Relaxed structures: amorphous Fe53Co37B10

A learned potential made each cell by melting and quenching, and DFT then relaxed it at 0 K.

A cell of the glass, with its volume free (B10Co36Fe52), relaxed in r2SCAN:
98
Lattice="10.2332 0 0 0 10.2332 0 0 0 10.2332" pbc="T T T"
Fe 6.292 0.437 0.083
Fe 0.167 0.547 0.131
Co 4.07 1.869 0.067
Fe 8.352 4.422 0.129
Co 6.201 3.199 0.21
Fe 0.214 8.185 0.178
Fe 2.987 8.395 0.259
Co 5.519 5.585 0.551
Co 1.811 2.097 0.728
B 7.323 6.75 0.668
B 8.304 0.648 0.828
Fe 3.362 4.166 0.944
Fe 8.278 8.793 0.938
Co 9.62 2.43 1.319
Co 5.799 8.04 1.294
Fe 9.325 6.34 1.421
Fe 1.719 6.559 1.384
B 5.407 1.674 1.624
Co 0.945 4.228 1.556
Fe 4.217 10.15 1.594
Fe 1.627 9.69 1.816
Fe 7.426 2.233 1.992
Co 7.165 5.096 2.039
Co 3.971 6.55 1.985
Fe 5.192 3.74 2.351
Fe 6.751 10.143 2.512
Fe 9.308 0.228 2.638
Co 3.333 2.231 2.553
Co 10.186 8.168 2.778
Fe 1.047 1.575 2.938
Co 9.127 4.33 2.855
Fe 7.658 7.608 2.918
Fe 2.953 4.775 3.246
Fe 2.57 7.979 3.345
B 9.21 2.364 3.443
Fe 5.626 5.925 3.549
B 9.303 6.407 3.457
Fe 4.966 8.552 3.461
Co 0.954 6.009 3.622
Fe 5.31 1.574 3.764
Fe 3.281 0.172 3.961
Fe 6.905 3.586 3.982
Fe 0.608 3.599 4.203
Co 7.724 1.359 4.35
Fe 0.998 9.578 4.412
Fe 7.905 5.63 4.578
Co 8.483 9.512 4.667
Fe 2.437 2.281 4.93
Co 4.456 3.754 4.928
Fe 3.844 6.619 5.015
Co 9.454 7.54 5.135
Fe 6.65 7.669 5.081
Fe 10.061 1.365 5.213
Co 6.055 9.966 5.25
Co 2.27 4.836 5.492
Co 8.675 3.441 5.642
Co 1.621 7.423 5.713
Fe 10.162 5.438 5.81
Fe 3.894 8.958 5.814
Co 6.303 2.341 5.915
Fe 6.144 5.133 6.03
Fe 4.265 1.245 6.287
Co 2.049 0.27 6.505
Co 10.1 9.465 6.553
Fe 8 1.01 6.832
Fe 0.827 3.183 6.812
Co 7.987 6.362 6.868
Co 7.926 8.679 6.919
B 5.101 3.516 6.993
Co 3.154 3.189 7.082
Fe 5.543 7.573 7.105
Fe 4.073 5.535 7.174
B 9.08 2.729 7.596
Fe 1.632 5.535 7.647
Co 6.106 10.027 7.6
Fe 0.022 7.401 7.705
Co 2.889 7.734 7.698
Fe 7.142 3.558 7.815
Fe 0.041 1.1 7.898
Fe 9.277 4.78 8.012
Fe 5.435 1.872 8.37
Co 3.967 9.908 8.524
Co 2.239 1.483 8.594
Fe 6.678 5.742 8.747
Fe 1.388 9.338 8.671
Co 8.75 9.674 8.945
Fe 4.665 4.16 8.969
Co 2.214 3.751 9.172
Fe 6.771 8.336 9.237
Co 8.656 6.946 9.322
Fe 4.705 7.213 9.27
B 1.624 7.263 9.253
Fe 8.144 1.906 9.388
Co 0.091 3.03 9.351
Co 3.003 5.905 9.691
Fe 0.439 5.586 9.784
B 4.925 9.12 10.111
B 2.556 0.241 10.192

A cell of the glass, with its volume free (B10Co38Fe54), relaxed in r2SCAN:
102
Lattice="10.3884 0 0 0 10.3884 0 0 0 10.3884" pbc="T T T"
B 3.269 4.47 0.101
Co 0.744 5.903 0.17
Fe 5.07 3.031 0.327
Fe 6.423 8.931 0.546
Fe 7.692 6.735 0.576
B 5.515 7.003 0.591
Fe 8.785 2.293 0.709
Fe 0.714 3.706 0.833
Fe 3.87 8.212 0.921
Fe 0.529 1.067 0.956
Fe 8.928 9.344 0.966
Co 2.63 10.307 0.974
B 6.943 3.226 1.445
Co 4.058 5.73 1.576
Co 9.908 7.253 1.593
Co 6.428 1.295 1.744
Fe 8.686 4.582 1.712
Fe 6.324 5.168 1.682
Fe 2.045 6.909 1.778
Co 3.873 1.623 2.041
Fe 2.719 3.792 2.166
B 7.976 7.922 2.239
Fe 0.823 9.333 2.157
Co 4.897 9.777 2.203
Fe 5.99 7.395 2.641
Co 10.155 2.94 2.744
Fe 9.282 0.622 2.803
Co 7.2 9.653 2.826
Fe 5.177 3.483 2.926
Fe 0.467 5.381 2.93
Fe 1.616 1.524 3.112
Co 8.571 6.288 3.349
Fe 2.914 9.836 3.327
Fe 7.674 2.673 3.392
B 4.868 5.662 3.424
Fe 3.693 7.605 3.474
Fe 9.413 8.62 3.634
Co 5.236 1.06 3.86
Co 1.247 7.59 3.857
Co 2.856 5.371 4.003
Fe 6.745 5.116 4.08
Co 3.49 2.808 4.409
Co 1.152 3.695 4.449
Co 5.425 9.217 4.53
Fe 0.814 10.103 4.645
Co 7.564 0.562 4.674
Fe 9.072 4.257 4.686
Co 7.42 7.972 4.692
Fe 9.876 1.804 4.828
Co 5.175 6.928 5.091
B 2.49 8.773 5.131
Co 6.022 2.686 5.245
Co 3.529 0.342 5.392
Fe 0.415 5.773 5.495
Fe 4.72 4.658 5.619
Fe 1.769 1.866 5.694
B 7.264 4.166 5.814
Fe 9.061 9.595 5.896
Fe 2.702 6.765 5.985
Co 0.639 8.109 6.059
Co 6.968 6.115 6.246
Fe 8.073 2.321 6.318
Fe 5.873 0.347 6.372
Fe 2.422 4.307 6.499
Co 4.141 8.618 6.465
Co 4.23 2.35 6.704
Co 0.184 3.477 6.909
Co 8.852 7.353 6.932
Fe 1.865 10.003 6.859
Co 6.448 8.426 6.979
Fe 10.275 1.055 7.217
Fe 8.756 4.913 7.253
Co 4.625 6.328 7.482
Co 7.931 0.249 7.619
Co 6.317 4.155 7.637
Co 0.777 6.288 7.853
Fe 4.049 0.035 8.025
Fe 2.291 2.057 7.95
Co 2.441 8.096 8.093
Co 10.356 8.993 8.092
Fe 6.037 1.889 8.303
Fe 4.039 3.997 8.452
Fe 8.501 2.495 8.594
Fe 7.064 6.455 8.569
B 6.125 10.03 8.581
Fe 1.666 4.36 8.95
B 4.137 1.956 8.957
Fe 5 8.194 9.028
Co 7.796 8.74 9.013
Co 1.618 0.136 9.16
Fe 0.354 2.374 9.272
Fe 9.513 7.224 9.384
Fe 9.573 0.263 9.496
Fe 9.521 4.609 9.481
B 3.187 9.219 9.633
Fe 3 6.433 9.662
Co 5.269 5.455 9.796
Fe 7.193 4.043 9.885
Fe 7.273 0.747 10.025
Fe 4.768 0.355 10.27
Co 1.2 8.44 10.297
Fe 2.683 2.374 10.386

A cell of the glass, with its volume free (B10Co36Fe52), relaxed in r2SCAN:
98
Lattice="10.2533 0 0 0 10.2533 0 0 0 10.2533" pbc="T T T"
Fe 3.805 4.135 0.003
Fe 0.285 0.194 0.188
B 6.17 7.938 0.224
Fe 2.465 2.027 0.376
Fe 6.821 1.732 0.631
Co 6.38 4.285 0.562
Fe 9.244 4.496 0.569
Fe 2.541 9.919 0.596
B 0.707 3.263 0.96
Fe 9.145 2.169 1.121
B 9.143 6.561 1.059
Fe 0.451 8.167 1.129
Fe 4.713 0.525 1.242
Co 2.879 7.742 1.251
Co 7.081 6.583 1.378
Co 6.83 9.286 1.649
Co 0.974 5.719 1.681
Fe 8.872 0.014 1.82
Fe 4.235 5.547 1.783
Co 4.985 2.978 1.904
Co 2.362 3.78 2.004
Fe 4.965 7.883 2.109
Fe 1.016 1.462 2.364
Co 7.706 3.451 2.367
Fe 8.709 7.984 2.502
B 1.691 8.11 2.805
Co 10.175 3.704 2.864
Fe 6.743 1.442 3.006
Fe 3.048 9.657 2.973
Co 6.168 4.944 3.091
Co 8.713 5.651 3.1
Co 3.504 1.685 3.179
Co 2.855 6.625 3.407
Fe 0.233 9.419 3.517
Co 5.435 9.848 3.456
Co 9.11 1.542 3.673
B 1.882 2.861 3.759
B 4.763 6.267 3.769
Fe 0.379 6.934 3.766
Fe 6.686 7.384 3.76
Fe 3.796 4.261 3.907
Fe 7.882 9.659 4.113
Co 1.529 4.842 4.206
Co 1.477 0.785 4.638
Co 5.356 2.643 4.597
Fe 7.999 3.772 4.766
Co 2.247 8.434 4.86
B 7.845 5.948 4.976
Co 4.614 7.905 4.974
Fe 0.14 2.938 5.104
Co 8.891 7.748 5.051
Fe 4.033 0.14 5.221
Fe 5.829 5.427 5.345
B 6.13 9.233 5.28
B 1.363 6.496 5.504
Fe 6.743 0.984 5.6
Co 2.804 2.436 5.551
Co 9.639 0.305 5.697
Co 9.774 5.439 5.68
Co 3.299 6.037 5.703
Co 6.88 7.556 6.158
Fe 0.506 8.449 6.297
Fe 4.305 3.957 6.43
Co 6.633 3.195 6.617
Fe 1.701 4.324 6.57
Fe 2.28 0.127 6.947
Co 4.658 1.638 6.944
Fe 8.708 2.131 7.009
Fe 7.621 5.277 7.032
Fe 7.862 9.604 7.112
Fe 0.9 2.095 7.177
Fe 3.116 8.122 7.177
Fe 5.259 9.417 7.212
Fe 5.052 6.628 7.328
Fe 1.183 6.452 7.601
Fe 9.095 7.272 7.695
Fe 9.695 4.521 8.035
Fe 10.138 10.237 7.993
Co 6.558 1.331 8.128
Fe 3.341 5.294 8.159
Fe 2.969 2.671 8.265
Fe 5.644 4.293 8.475
Fe 6.754 7.735 8.503
Co 3.713 0.277 8.9
B 1.657 0.815 8.938
Fe 1.404 8.621 8.959
Co 7.833 3.231 9.118
Co 0.081 2.364 9.309
Fe 8.409 0.699 9.415
Fe 1.396 4.387 9.514
Fe 7.786 5.853 9.488
Fe 4.237 8.312 9.459
Co 4.979 2.204 9.6
Co 10.236 6.471 9.637
Fe 6.185 9.833 9.61
Co 2.404 6.523 9.76
Co 5.131 6.22 9.974
Fe 8.572 8.442 10.022

A cell of the glass, with its volume free (B10Co38Fe54), relaxed in r2SCAN:
102
Lattice="10.3931 0 0 0 10.3931 0 0 0 10.3931" pbc="T T T"
Fe 8.493 0.902 0.056
Co 2.313 2.214 0.108
Co 5.532 6.137 0.169
Co 3.405 8.331 0.179
Fe 8.767 3.566 0.318
Fe 1.006 4.063 0.628
Co 8.364 7.98 0.573
Fe 0.882 8.213 0.756
Co 4.455 2.062 0.916
Co 9.723 5.974 0.92
B 4.913 10.382 0.851
Fe 6.771 2.444 1.217
B 5.204 4.124 1.186
Co 7.246 5.013 1.15
Co 0.363 1.952 1.409
Fe 3.542 6.278 1.427
Fe 2.612 10.253 1.412
Fe 9.693 9.964 1.617
Fe 6.307 7.557 1.85
Fe 7.003 10.14 1.759
Co 3.126 4.016 2.036
Co 4.51 8.838 2.188
Fe 8.782 1.821 2.503
Fe 1.28 5.679 2.486
Co 9.63 4.103 2.605
B 8.17 8.499 2.623
B 1.088 9.405 2.613
B 1.22 3.428 2.718
Fe 10.092 7.774 2.698
Fe 2.645 1.779 2.845
Co 5.354 5.445 2.775
Co 7.976 6.363 2.847
Fe 4.871 0.549 2.92
Fe 2.34 7.819 2.94
Fe 4.993 3.051 3.15
Co 7.163 3.98 3.282
B 9.832 5.916 3.406
Fe 0.448 0.777 3.53
Fe 6.958 1.432 3.784
Co 3.216 5.702 3.979
Fe 4.733 7.444 4.031
Co 6.62 8.973 3.986
Co 8.76 10.016 3.951
Fe 2.792 9.997 4.054
B 8.743 3.114 4.265
Co 2.683 3.443 4.367
Fe 0.716 8.824 4.563
Fe 0.418 3.53 4.728
Fe 8.734 7.614 4.741
Co 6.586 6.008 4.819
Fe 8.729 5.12 4.936
Fe 0.807 6.392 4.869
Fe 4.469 1.697 5.031
Co 4.893 4.257 5.309
Fe 9.128 1.492 5.497
Co 2.643 7.703 5.479
Co 4.57 9.342 5.502
B 10.317 10.262 5.545
Fe 1.644 1.333 5.585
Fe 6.999 3.064 5.556
Co 6.495 0.414 5.78
B 9.109 3.49 6.044
Co 2.38 4.997 6.131
Fe 6.397 7.962 6.218
Co 4.438 6.5 6.322
Fe 8.417 9.48 6.375
Co 3.188 2.862 6.657
Co 2.09 9.614 6.73
Fe 10.316 5.265 6.837
Co 8.348 6.623 6.924
Fe 10.39 8.124 6.876
Fe 6.523 5.068 7.032
Fe 4.091 0.638 7.122
Co 0.333 2.862 7.088
Fe 10.38 0.3 7.536
Co 5.97 2.363 7.507
Fe 1.898 6.745 7.57
Fe 4.04 8.451 7.729
Fe 8.036 1.14 7.778
Co 4.344 4.609 7.78
Co 8.252 3.7 7.94
Fe 6.093 9.833 7.901
Fe 1.955 1.38 8.225
Co 5.975 6.967 8.386
Fe 1.974 4.081 8.527
Fe 7.845 8.311 8.524
Fe 4.061 2.45 8.88
Fe 1.66 8.787 8.886
Co 10.018 7.095 9.048
Co 10.146 4.739 9.065
Fe 3.734 6.466 9.067
Fe 10.229 2.284 9.303
Fe 7.922 5.784 9.344
B 7.517 2.415 9.393
Fe 9.644 9.412 9.406
Fe 3.673 0.023 9.455
Fe 6.068 3.917 9.525
Co 5.996 0.996 9.695
Fe 1.595 6.221 10.111
Fe 5.85 8.747 10.11
Co 0.921 0.335 10.165
Co 3.637 4.361 10.218
